Relaxed structures from a DFT study of the coincidence interface of Al-terminated θ-CuAl2(001) with Ta-terminated WC-type TaN(0001)

They can include metastable forms and reference structures, such as a clean host or a free molecule. Learned potentials proposed many of the starting structures, and made any amorphous part.

A periodic cell (Al62Cu31N45Ta60), relaxed in r2SCAN with the first 48 atoms held:
198
Lattice="6.0007 6.0007 0 -12.0015 6.0007 0 -0.7688 0.107 23.9694" pbc="T T T"
Cu -5.908 4.819 0.956
Cu -2.126 8.601 0.953
Cu -1.668 2.674 1.133
Cu 0.023 4.362 1.137
Cu -10.871 5.712 1.056
Cu -9.011 7.566 1.051
Al -3.803 3.688 1.346
Al -8.399 5.092 1.315
Al -3.823 6.529 1.302
Al -0.991 6.498 1.327
Al 1.754 6.925 1.312
Al -7.099 9.772 1.274
Al -6.534 7.145 1.412
Al -4.458 9.234 1.414
Al 0.654 2.042 1.518
Al 2.377 4.194 1.513
Al 4.494 6.312 1.508
Al -0.217 8.918 2.433
N -3.792 3.804 21.436
N -9.39 5.409 21.388
N -1.786 5.812 21.436
N -12.189 6.199 21.434
N -4.604 6.622 21.424
N -7.382 7.411 21.415
N -10.18 8.208 21.433
N -5.393 9.402 21.416
N -8.191 10.211 21.444
N -0.995 3.015 21.486
N -6.595 4.6 21.457
N 1.025 4.998 21.478
N 3.021 6.996 21.479
N 0.213 7.807 21.463
N -2.58 8.615 21.458
Ta -10.57 6.592 22.841
Ta -4.162 2.21 22.91
Ta -2.214 4.239 22.918
Ta -4.985 5.024 22.873
Ta -7.822 5.839 22.858
Ta -0.187 6.187 22.906
Ta -3.003 7.009 22.872
Ta -5.796 7.821 22.937
Ta -8.561 8.599 22.877
Ta -3.818 9.845 22.86
Ta -6.575 10.585 22.881
Ta -1.373 1.384 22.957
Ta 0.64 3.397 22.955
Ta 2.63 5.394 23.006
Ta -0.972 8.996 22.996
Cu -2.838 2.04 3.044
Cu -8.207 8.442 3.023
Cu -5.738 10.895 3.033
Cu -5.322 5.341 3.146
Cu 0.598 5.531 3.087
Cu -2.597 8.104 3.201
Al -1.386 4.049 3.572
Al -9.658 6.343 3.643
Al -0.551 1.212 4.052
Al 1.452 3.232 4.064
Al -7.71 10.409 4.289
Al -4.559 3.225 4.433
Al -7.704 4.374 4.383
Al -3.295 6.049 4.436
Al 2.467 6.223 4.447
Al -6.45 7.249 4.355
Al -4.494 9.22 4.405
Al -0.522 7.287 4.505
Cu -8.602 8.112 5.335
Cu -2.462 2.308 5.4
Cu -5.465 11.323 5.378
Cu 0.415 5.192 5.475
Cu -5.524 5.263 5.518
Cu -2.558 8.213 5.624
Al -6.54 9.249 6.34
Al 2.466 4.17 6.494
Al 4.458 6.233 6.532
Al -3.425 4.282 6.615
Al -10.581 7.276 6.642
Al -6.543 3.197 6.708
Al -0.454 3.21 6.724
Al -7.633 6.074 6.698
Al 1.384 7.288 6.704
Al -1.534 6.188 6.823
Al -4.6 7.321 6.77
Al -3.515 10.199 6.901
Cu -8.439 8.194 7.747
Cu -2.509 2.206 7.777
Cu -5.605 11.244 7.832
Cu -5.489 5.212 7.883
Cu 0.593 5.224 7.922
Cu -2.524 8.143 8.138
Al 3.922 4.6 8.731
Al -5.907 8.939 8.821
Al -4.733 2.998 8.859
Al 1.457 3.111 9.003
Al -2.905 5.219 9.086
Al -9.667 6.297 9.147
Al -0.597 1.266 9.186
Al -7.364 3.976 9.296
Al 2.192 6.526 9.367
Al -6.89 6.633 9.407
Al -0.642 6.93 9.403
Cu -4.391 7.191 9.441
Cu -0.629 4.306 9.816
Cu -3.785 9.804 9.839
Cu -2.546 2.704 10.054
Cu -8.418 8.471 10.121
Cu -5.158 4.968 10.238
Cu -6.115 10.95 10.183
Al 0.986 5.03 11.835
Al -1.714 5.803 11.842
Al -2.586 8.587 11.844
Al -8.131 10.271 11.824
Al -1.007 3.056 11.925
Al -3.789 3.779 11.93
Al -9.481 5.389 11.886
Al -4.577 6.638 11.903
Al 2.955 7.093 11.915
Al 0.172 7.806 11.906
Al -10.155 8.249 11.876
Al -5.329 9.322 11.888
Al -0.201 0.41 11.991
Al -6.719 4.603 11.974
Al -7.388 7.365 11.989
Ta -1.397 1.416 14.206
Ta -4.206 2.203 14.192
Ta 0.628 3.401 14.177
Ta -2.187 4.215 14.183
Ta -4.989 5.002 14.207
Ta 2.627 5.406 14.153
Ta -7.793 5.799 14.183
Ta -0.176 6.192 14.193
Ta -10.564 6.608 14.182
Ta -2.975 6.999 14.169
Ta -5.78 7.802 14.172
Ta -8.574 8.613 14.208
Ta -0.993 8.994 14.198
Ta -3.778 9.798 14.201
Ta -6.568 10.608 14.186
N 1.019 5.006 15.647
N -12.19 6.218 15.649
N -5.392 9.414 15.65
N -8.187 10.223 15.65
N -0.992 3.019 15.659
N -3.798 3.811 15.658
N -6.596 4.608 15.659
N -9.397 5.414 15.656
N -1.789 5.817 15.656
N -4.588 6.613 15.652
N 3.002 7.012 15.657
N -7.389 7.412 15.652
N 0.201 7.81 15.664
N -10.189 8.221 15.655
N -2.592 8.604 15.656
Ta -1.388 1.41 17.102
Ta -4.188 2.205 17.103
Ta 0.614 3.41 17.098
Ta -2.187 4.207 17.098
Ta -4.987 5.005 17.095
Ta 2.614 5.41 17.097
Ta -7.787 5.807 17.09
Ta -0.185 6.206 17.1
Ta -10.589 6.612 17.089
Ta -2.985 7.005 17.093
Ta -5.786 7.807 17.088
Ta -8.585 8.611 17.091
Ta -0.987 9.004 17.102
Ta -3.787 9.807 17.089
Ta -6.588 10.612 17.088
N -6.589 4.604 18.549
N -9.39 5.41 18.534
N -12.195 6.214 18.544
N -4.589 6.609 18.544
N -7.388 7.411 18.538
N -10.192 8.217 18.544
N -2.585 8.607 18.548
N -5.39 9.41 18.538
N -8.192 10.216 18.547
N -0.988 3.01 18.56
N -3.788 3.806 18.554
N 1.014 5.009 18.561
N -1.786 5.808 18.553
N 3.012 7.008 18.562
N 0.212 7.807 18.56
Ta -1.387 1.408 20.023
Ta -4.186 2.202 20.015
Ta 0.613 3.407 20.021
Ta -2.185 4.205 20.01
Ta -4.987 5.004 19.998
Ta 2.615 5.407 20.024
Ta -7.784 5.803 19.983
Ta -0.182 6.206 20.014
Ta -10.589 6.609 19.981
Ta -2.984 7.007 19.997
Ta -5.786 7.806 19.99
Ta -8.586 8.609 19.991
Ta -0.984 9.005 20.02
Ta -3.783 9.805 19.983
Ta -6.588 10.608 19.992

A periodic cell (Al62Cu31N45Ta60), relaxed in r2SCAN with the first 48 atoms held:
198
Lattice="6.0007 6.0007 0 -12.0015 6.0007 0 -0.7688 0.107 23.9694" pbc="T T T"
Cu -5.908 4.819 0.956
Cu -2.126 8.601 0.953
Cu -1.668 2.674 1.133
Cu 0.023 4.362 1.137
Cu -10.871 5.712 1.056
Cu -9.011 7.566 1.051
Al -3.803 3.688 1.346
Al -8.399 5.092 1.315
Al -3.823 6.529 1.302
Al -0.991 6.498 1.327
Al 1.754 6.925 1.312
Al -7.099 9.772 1.274
Al -6.534 7.145 1.412
Al -4.458 9.234 1.414
Al 0.654 2.042 1.518
Al 2.377 4.194 1.513
Al 4.494 6.312 1.508
Al -0.217 8.918 2.433
N -3.792 3.804 21.436
N -9.39 5.409 21.388
N -1.786 5.812 21.436
N -12.189 6.199 21.434
N -4.604 6.622 21.424
N -7.382 7.411 21.415
N -10.18 8.208 21.433
N -5.393 9.402 21.416
N -8.191 10.211 21.444
N -0.995 3.015 21.486
N -6.595 4.6 21.457
N 1.025 4.998 21.478
N 3.021 6.996 21.479
N 0.213 7.807 21.463
N -2.58 8.615 21.458
Ta -10.57 6.592 22.841
Ta -4.162 2.21 22.91
Ta -2.214 4.239 22.918
Ta -4.985 5.024 22.873
Ta -7.822 5.839 22.858
Ta -0.187 6.187 22.906
Ta -3.003 7.009 22.872
Ta -5.796 7.821 22.937
Ta -8.561 8.599 22.877
Ta -3.818 9.845 22.86
Ta -6.575 10.585 22.881
Ta -1.373 1.384 22.957
Ta 0.64 3.397 22.955
Ta 2.63 5.394 23.006
Ta -0.972 8.996 22.996
Cu -2.848 2.029 3.042
Cu -8.238 8.442 3.027
Cu -5.755 10.894 3.035
Cu 0.587 5.539 3.076
Cu -5.365 5.333 3.16
Cu -2.611 8.088 3.187
Al -1.401 4.045 3.574
Al -9.678 6.33 3.649
Al -0.563 1.195 4.067
Al 1.426 3.224 4.06
Al -7.707 10.368 4.327
Al -4.582 3.224 4.436
Al -7.719 4.37 4.374
Al -3.336 6.046 4.436
Al 2.464 6.191 4.441
Al -6.49 7.24 4.358
Al -4.556 9.157 4.387
Al -0.534 7.297 4.504
Cu -8.648 8.101 5.345
Cu -2.502 2.279 5.393
Cu 0.381 5.182 5.445
Cu -5.502 11.267 5.39
Cu -5.545 5.257 5.545
Cu -2.578 8.203 5.596
Al -6.599 9.194 6.418
Al 2.418 4.165 6.5
Al 4.435 6.191 6.54
Al -3.481 4.259 6.62
Al -10.652 7.238 6.637
Al -0.508 3.19 6.656
Al -7.624 6.127 6.667
Al 1.334 7.283 6.68
Al -3.501 10.243 6.729
Al -6.587 3.221 6.766
Al -1.591 6.159 6.774
Al -4.613 7.33 6.803
Cu -2.568 2.18 7.759
Cu -8.584 8.158 7.773
Cu -5.593 11.122 7.838
Cu 0.519 5.219 7.882
Cu -5.55 5.251 7.931
Cu -2.511 8.159 8.07
Al 3.886 4.56 8.747
Al -4.764 3.005 8.871
Al 1.345 3.179 9.043
Al -6.248 8.618 8.966
Al -0.731 1.191 9.147
Al -2.938 5.204 9.068
Al -0.689 6.916 9.335
Al -10.103 6.532 9.361
Al 2.155 6.498 9.353
Cu -4.386 7.196 9.425
Al -7.369 6.06 9.489
Al -3.734 9.765 9.512
Cu -1.114 9.376 9.821
Cu -0.672 4.412 9.865
Cu -2.55 2.708 10.036
Cu -8.497 8.404 10.14
Cu -6.101 10.844 10.159
Cu -5.139 4.993 10.257
Al 1 5.034 11.824
Al -8.131 10.255 11.814
Al -0.993 3.047 11.912
Al -3.758 3.784 11.925
Al -9.452 5.426 11.91
Al -1.7 5.793 11.864
Al -4.534 6.654 11.895
Al 2.962 7.087 11.897
Al 0.187 7.853 11.883
Al -10.18 8.255 11.913
Al -2.552 8.579 11.879
Al -5.302 9.323 11.905
Al -0.184 0.362 11.969
Al -6.704 4.61 11.989
Al -7.319 7.364 11.964
Ta 2.635 5.408 14.144
Ta -1.384 1.414 14.197
Ta -4.194 2.21 14.185
Ta 0.636 3.409 14.179
Ta -2.171 4.215 14.184
Ta -4.974 5.009 14.204
Ta -7.783 5.806 14.192
Ta -0.163 6.205 14.185
Ta -10.562 6.608 14.187
Ta -2.961 7.001 14.175
Ta -5.767 7.804 14.176
Ta -8.564 8.609 14.198
Ta -0.979 9.002 14.215
Ta -3.765 9.801 14.193
Ta -6.56 10.606 14.188
N 1.025 5.012 15.645
N -12.185 6.218 15.65
N -8.181 10.221 15.645
N -0.984 3.019 15.657
N -3.789 3.815 15.656
N -6.583 4.615 15.663
N -9.389 5.414 15.658
N -1.778 5.821 15.655
N -4.578 6.614 15.654
N 3.013 7.014 15.65
N -7.38 7.415 15.654
N 0.214 7.814 15.665
N -10.181 8.222 15.653
N -2.585 8.608 15.661
N -5.38 9.416 15.651
Ta -1.382 1.411 17.099
Ta -4.18 2.207 17.101
Ta 0.62 3.412 17.097
Ta -2.18 4.209 17.097
Ta -4.979 5.007 17.096
Ta 2.62 5.411 17.093
Ta -7.78 5.809 17.092
Ta -0.177 6.208 17.099
Ta -10.583 6.613 17.09
Ta -2.978 7.007 17.095
Ta -5.778 7.809 17.09
Ta -8.58 8.613 17.089
Ta -0.979 9.007 17.104
Ta -3.78 9.808 17.091
Ta -6.582 10.613 17.087
N -6.584 4.606 18.55
N -9.386 5.411 18.535
N -12.191 6.215 18.543
N -4.584 6.611 18.545
N -7.384 7.412 18.538
N -10.188 8.218 18.543
N -2.58 8.609 18.55
N -5.386 9.411 18.538
N -8.189 10.217 18.545
N -0.984 3.011 18.559
N -3.783 3.807 18.553
N 1.019 5.01 18.559
N -1.781 5.809 18.553
N 3.017 7.009 18.56
N 0.218 7.809 18.559
Ta -1.384 1.408 20.022
Ta -4.183 2.202 20.015
Ta 0.616 3.408 20.021
Ta -2.182 4.205 20.01
Ta -4.984 5.004 19.998
Ta 2.617 5.407 20.023
Ta -7.782 5.804 19.984
Ta -0.179 6.206 20.014
Ta -10.587 6.61 19.981
Ta -2.981 7.007 19.998
Ta -5.784 7.807 19.991
Ta -8.584 8.61 19.991
Ta -0.981 9.005 20.021
Ta -3.781 9.805 19.984
Ta -6.586 10.608 19.991

A periodic cell (Al62Cu31N45Ta60), relaxed in r2SCAN with the first 48 atoms held:
198
Lattice="6.0007 6.0007 0 -12.0015 6.0007 0 -0.7688 0.107 23.9694" pbc="T T T"
Cu -5.908 4.819 0.956
Cu -2.126 8.601 0.953
Cu -1.668 2.674 1.133
Cu 0.023 4.362 1.137
Cu -10.871 5.712 1.056
Cu -9.011 7.566 1.051
Al -3.803 3.688 1.346
Al -8.399 5.092 1.315
Al -3.823 6.529 1.302
Al -0.991 6.498 1.327
Al 1.754 6.925 1.312
Al -7.099 9.772 1.274
Al -6.534 7.145 1.412
Al -4.458 9.234 1.414
Al 0.654 2.042 1.518
Al 2.377 4.194 1.513
Al 4.494 6.312 1.508
Al -0.217 8.918 2.433
N -3.792 3.804 21.436
N -9.39 5.409 21.388
N -1.786 5.812 21.436
N -12.189 6.199 21.434
N -4.604 6.622 21.424
N -7.382 7.411 21.415
N -10.18 8.208 21.433
N -5.393 9.402 21.416
N -8.191 10.211 21.444
N -0.995 3.015 21.486
N -6.595 4.6 21.457
N 1.025 4.998 21.478
N 3.021 6.996 21.479
N 0.213 7.807 21.463
N -2.58 8.615 21.458
Ta -10.57 6.592 22.841
Ta -4.162 2.21 22.91
Ta -2.214 4.239 22.918
Ta -4.985 5.024 22.873
Ta -7.822 5.839 22.858
Ta -0.187 6.187 22.906
Ta -3.003 7.009 22.872
Ta -5.796 7.821 22.937
Ta -8.561 8.599 22.877
Ta -3.818 9.845 22.86
Ta -6.575 10.585 22.881
Ta -1.373 1.384 22.957
Ta 0.64 3.397 22.955
Ta 2.63 5.394 23.006
Ta -0.972 8.996 22.996
Cu -2.849 2.048 3.042
Cu -8.219 8.482 3.027
Cu -5.766 10.913 3.02
Cu -5.324 5.383 3.136
Cu 0.62 5.541 3.099
Cu -2.581 8.153 3.193
Al -1.35 4.041 3.542
Al -9.673 6.399 3.609
Al -0.561 1.248 4.055
Al 1.465 3.276 4.125
Al -6.423 7.332 4.348
Al -7.683 10.42 4.349
Al -4.558 3.261 4.421
Al -7.683 4.462 4.356
Al -3.255 6.102 4.396
Al -4.476 9.282 4.38
Al 2.495 6.243 4.479
Al -0.493 7.319 4.506
Cu -8.562 8.185 5.348
Cu -5.458 11.378 5.336
Cu -2.443 2.366 5.389
Cu -5.509 5.329 5.505
Cu 0.435 5.254 5.505
Cu -2.503 8.302 5.592
Al -3.39 4.382 6.524
Al -6.53 9.317 6.461
Al 2.523 4.312 6.617
Al 4.462 6.338 6.611
Al -10.582 7.369 6.56
Al -6.456 3.281 6.679
Al -0.43 3.288 6.732
Al -7.596 6.164 6.702
Al 1.427 7.339 6.718
Al -4.572 7.428 6.657
Al -1.54 6.282 6.843
Al -3.516 10.305 6.816
Cu -8.509 8.258 7.739
Cu -5.555 11.403 7.745
Cu -2.517 2.396 7.78
Cu -5.341 5.315 7.864
Cu 0.558 5.316 7.971
Cu -2.416 8.37 8.066
Cu -5.244 9.068 8.503
Al -7.643 10.352 8.875
Al -4.911 2.854 9.046
Al 1.539 3.234 8.997
Al -0.529 1.31 9.15
Al -7.319 4.4 9.095
Al -2.898 4.794 9.076
Al -9.516 6.295 9.056
Al 2.526 6.34 9.121
Al -6.656 7.139 9.194
Al -0.861 6.804 9.463
Al -3.926 7.268 9.569
Cu -0.628 4.065 9.736
Cu -3.479 9.818 9.994
Cu -2.589 2.489 10.083
Cu -5.594 11.085 10.085
Cu -5.154 5.132 10.213
Cu -8.539 8.375 10.171
Al 0.927 4.958 11.831
Al -8.155 10.199 11.818
Al -1.058 3 11.931
Al -3.807 3.756 11.894
Al -6.744 4.551 11.921
Al -9.477 5.442 11.897
Al -1.774 5.769 11.874
Al 2.918 6.992 11.901
Al -7.348 7.32 11.936
Al 0.139 7.78 11.882
Al -10.218 8.204 11.902
Al -2.589 8.517 11.923
Al -5.331 9.365 11.876
Al -0.231 0.302 11.989
Al -4.615 6.62 12.016
Ta -1.404 1.394 14.202
Ta -4.211 2.188 14.183
Ta 0.614 3.385 14.176
Ta -2.195 4.198 14.182
Ta -4.996 4.982 14.216
Ta 2.613 5.383 14.155
Ta -7.792 5.787 14.172
Ta -0.186 6.18 14.194
Ta -10.579 6.589 14.191
Ta -2.984 6.982 14.208
Ta -5.792 7.801 14.182
Ta -8.584 8.596 14.204
Ta -0.993 8.98 14.192
Ta -3.783 9.788 14.212
Ta -6.584 10.589 14.185
N 1.01 4.995 15.647
N -1.001 3.004 15.658
N -3.802 3.797 15.659
N -6.603 4.597 15.66
N -9.397 5.404 15.656
N -1.79 5.802 15.664
N -12.2 6.205 15.652
N -4.6 6.602 15.663
N 2.995 6.997 15.653
N -7.395 7.402 15.652
N 0.198 7.797 15.663
N -10.196 8.21 15.655
N -2.593 8.597 15.664
N -5.397 9.407 15.657
N -8.2 10.208 15.65
Ta -1.394 1.4 17.101
Ta -4.192 2.195 17.101
Ta 0.608 3.4 17.098
Ta -2.191 4.196 17.1
Ta -4.991 4.996 17.099
Ta 2.608 5.4 17.097
Ta -7.791 5.799 17.09
Ta -0.189 6.196 17.103
Ta -10.594 6.603 17.09
Ta -2.989 6.996 17.101
Ta -5.791 7.799 17.092
Ta -8.592 8.602 17.091
Ta -0.989 8.995 17.103
Ta -3.791 9.799 17.092
Ta -6.594 10.604 17.09
N -6.592 4.599 18.55
N -9.392 5.404 18.535
N -12.199 6.208 18.545
N -4.593 6.603 18.547
N -7.392 7.405 18.539
N -10.196 8.21 18.544
N -5.394 9.405 18.54
N -8.196 10.21 18.547
N -0.992 3.003 18.561
N -3.791 3.799 18.555
N 1.011 5.002 18.561
N -1.789 5.801 18.556
N 3.009 7.002 18.562
N 0.21 7.801 18.56
N -2.587 8.603 18.551
Ta -1.389 1.404 20.023
Ta -4.187 2.199 20.015
Ta 0.612 3.404 20.022
Ta -2.186 4.201 20.011
Ta -4.988 5 19.999
Ta 2.613 5.403 20.024
Ta -7.786 5.801 19.983
Ta -0.183 6.202 20.015
Ta -10.591 6.606 19.981
Ta -2.985 7.003 19.999
Ta -5.788 7.804 19.992
Ta -8.588 8.606 19.991
Ta -0.985 9.002 20.021
Ta -3.785 9.802 19.985
Ta -6.59 10.605 19.992

A periodic cell (Al62Cu31N45Ta60), relaxed in r2SCAN with the first 48 atoms held:
198
Lattice="6.0007 6.0007 0 -12.0015 6.0007 0 -0.7688 0.107 23.9694" pbc="T T T"
Cu -5.908 4.819 0.956
Cu -2.126 8.601 0.953
Cu -1.668 2.674 1.133
Cu 0.023 4.362 1.137
Cu -10.871 5.712 1.056
Cu -9.011 7.566 1.051
Al -3.803 3.688 1.346
Al -8.399 5.092 1.315
Al -3.823 6.529 1.302
Al -0.991 6.498 1.327
Al 1.754 6.925 1.312
Al -7.099 9.772 1.274
Al -6.534 7.145 1.412
Al -4.458 9.234 1.414
Al 0.654 2.042 1.518
Al 2.377 4.194 1.513
Al 4.494 6.312 1.508
Al -0.217 8.918 2.433
N -3.792 3.804 21.436
N -9.39 5.409 21.388
N -1.786 5.812 21.436
N -12.189 6.199 21.434
N -4.604 6.622 21.424
N -7.382 7.411 21.415
N -10.18 8.208 21.433
N -5.393 9.402 21.416
N -8.191 10.211 21.444
N -0.995 3.015 21.486
N -6.595 4.6 21.457
N 1.025 4.998 21.478
N 3.021 6.996 21.479
N 0.213 7.807 21.463
N -2.58 8.615 21.458
Ta -10.57 6.592 22.841
Ta -4.162 2.21 22.91
Ta -2.214 4.239 22.918
Ta -4.985 5.024 22.873
Ta -7.822 5.839 22.858
Ta -0.187 6.187 22.906
Ta -3.003 7.009 22.872
Ta -5.796 7.821 22.937
Ta -8.561 8.599 22.877
Ta -3.818 9.845 22.86
Ta -6.575 10.585 22.881
Ta -1.373 1.384 22.957
Ta 0.64 3.397 22.955
Ta 2.63 5.394 23.006
Ta -0.972 8.996 22.996
Cu -2.839 2.04 3.047
Cu -8.213 8.456 3.025
Cu -5.75 10.906 3.039
Cu -5.334 5.359 3.143
Cu 0.593 5.541 3.085
Cu -2.601 8.131 3.199
Al -1.386 4.05 3.556
Al -9.679 6.371 3.622
Al -0.563 1.221 4.058
Al 1.441 3.249 4.062
Al 4.274 4.43 4.294
Al -4.566 3.234 4.419
Al -7.712 4.424 4.386
Al -3.279 6.057 4.408
Al -6.475 7.263 4.358
Al -4.499 9.248 4.403
Al 2.446 6.243 4.466
Al -0.519 7.306 4.51
Cu -8.62 8.125 5.336
Cu -2.472 2.32 5.409
Cu -5.476 11.341 5.394
Cu 0.386 5.205 5.475
Cu -5.536 5.282 5.51
Cu -2.549 8.252 5.61
Al -6.56 9.295 6.358
Al 2.448 4.214 6.484
Al -3.454 4.309 6.571
Al 4.47 6.277 6.566
Al -4.628 7.39 6.643
Al -0.457 3.205 6.73
Al -6.527 3.255 6.697
Al -10.574 7.268 6.675
Al 1.36 7.298 6.722
Al -7.587 6.136 6.783
Al -1.578 6.22 6.833
Al -3.5 10.269 6.859
Cu -8.459 8.268 7.736
Cu -2.547 2.278 7.797
Cu 0.529 5.23 7.92
Cu -5.417 5.3 7.886
Cu -5.576 11.227 7.878
Cu -2.483 8.261 8.1
Al 3.865 4.671 8.731
Al -4.863 2.968 8.905
Al -6.135 8.876 8.884
Al 1.465 3.096 8.966
Al -2.852 4.886 9.065
Al -9.521 6.299 9.13
Al -0.588 1.261 9.184
Al -7.442 4.239 9.204
Al 2.071 6.505 9.411
Cu -6.951 6.653 9.386
Al -0.792 6.856 9.434
Al -4.238 7.2 9.426
Cu -0.605 4.152 9.791
Cu -3.874 9.786 9.781
Cu -2.587 2.574 10.088
Cu -8.44 8.517 10.124
Cu -5.125 5.03 10.23
Cu -6.173 10.927 10.197
Al 0.967 5.009 11.835
Al -2.603 8.575 11.845
Al -8.139 10.27 11.84
Al -1.036 3.04 11.938
Al -3.799 3.766 11.925
Al -6.704 4.568 11.949
Al -9.474 5.369 11.873
Al -1.74 5.793 11.858
Al 2.944 7.052 11.94
Al -7.344 7.31 11.9
Al 0.163 7.774 11.885
Al -10.161 8.228 11.859
Al -5.34 9.326 11.904
Al -0.206 0.399 11.994
Al -4.582 6.613 11.986
Ta -1.396 1.412 14.212
Ta -4.208 2.199 14.195
Ta 0.628 3.396 14.174
Ta -2.19 4.21 14.185
Ta -4.992 4.992 14.217
Ta 2.624 5.398 14.158
Ta -7.79 5.793 14.167
Ta -0.178 6.188 14.193
Ta -10.561 6.601 14.176
Ta -2.975 6.996 14.188
Ta -5.787 7.799 14.173
Ta -8.568 8.603 14.19
Ta -0.993 8.986 14.194
Ta -3.777 9.793 14.2
Ta -6.566 10.605 14.19
N 1.017 5.002 15.648
N -12.189 6.216 15.65
N -7.39 7.407 15.646
N -10.185 8.217 15.648
N -5.392 9.411 15.65
N -8.188 10.216 15.645
N -0.992 3.016 15.66
N -3.798 3.807 15.662
N -6.599 4.603 15.659
N -9.394 5.411 15.65
N -1.788 5.813 15.661
N -4.592 6.609 15.657
N 3.002 7.008 15.66
N 0.2 7.806 15.665
N -2.59 8.601 15.66
Ta -1.387 1.407 17.103
Ta -4.188 2.202 17.104
Ta 0.615 3.407 17.097
Ta -2.187 4.204 17.1
Ta -4.988 5.002 17.098
Ta 2.614 5.406 17.097
Ta -7.787 5.804 17.086
Ta -0.185 6.202 17.102
Ta -10.588 6.609 17.086
Ta -2.986 7.002 17.097
Ta -5.786 7.804 17.088
Ta -8.585 8.608 17.086
Ta -0.987 9.001 17.102
Ta -3.787 9.804 17.089
Ta -6.588 10.609 17.088
N -6.59 4.603 18.549
N -9.389 5.408 18.532
N -12.194 6.212 18.543
N -4.59 6.608 18.545
N -7.388 7.409 18.536
N -10.191 8.214 18.542
N -2.585 8.606 18.549
N -5.39 9.408 18.537
N -8.192 10.213 18.545
N -0.988 3.008 18.561
N -3.788 3.804 18.555
N 1.015 5.006 18.561
N -1.786 5.806 18.555
N 3.012 7.006 18.563
N 0.212 7.805 18.561
Ta -1.386 1.407 20.023
Ta -4.186 2.201 20.016
Ta 0.614 3.406 20.021
Ta -2.185 4.204 20.011
Ta -4.987 5.002 19.999
Ta 2.615 5.405 20.024
Ta -7.785 5.803 19.982
Ta -0.182 6.204 20.015
Ta -10.589 6.608 19.98
Ta -2.984 7.006 19.998
Ta -5.786 7.806 19.99
Ta -8.586 8.608 19.99
Ta -0.984 9.004 20.021
Ta -3.783 9.804 19.983
Ta -6.588 10.607 19.991
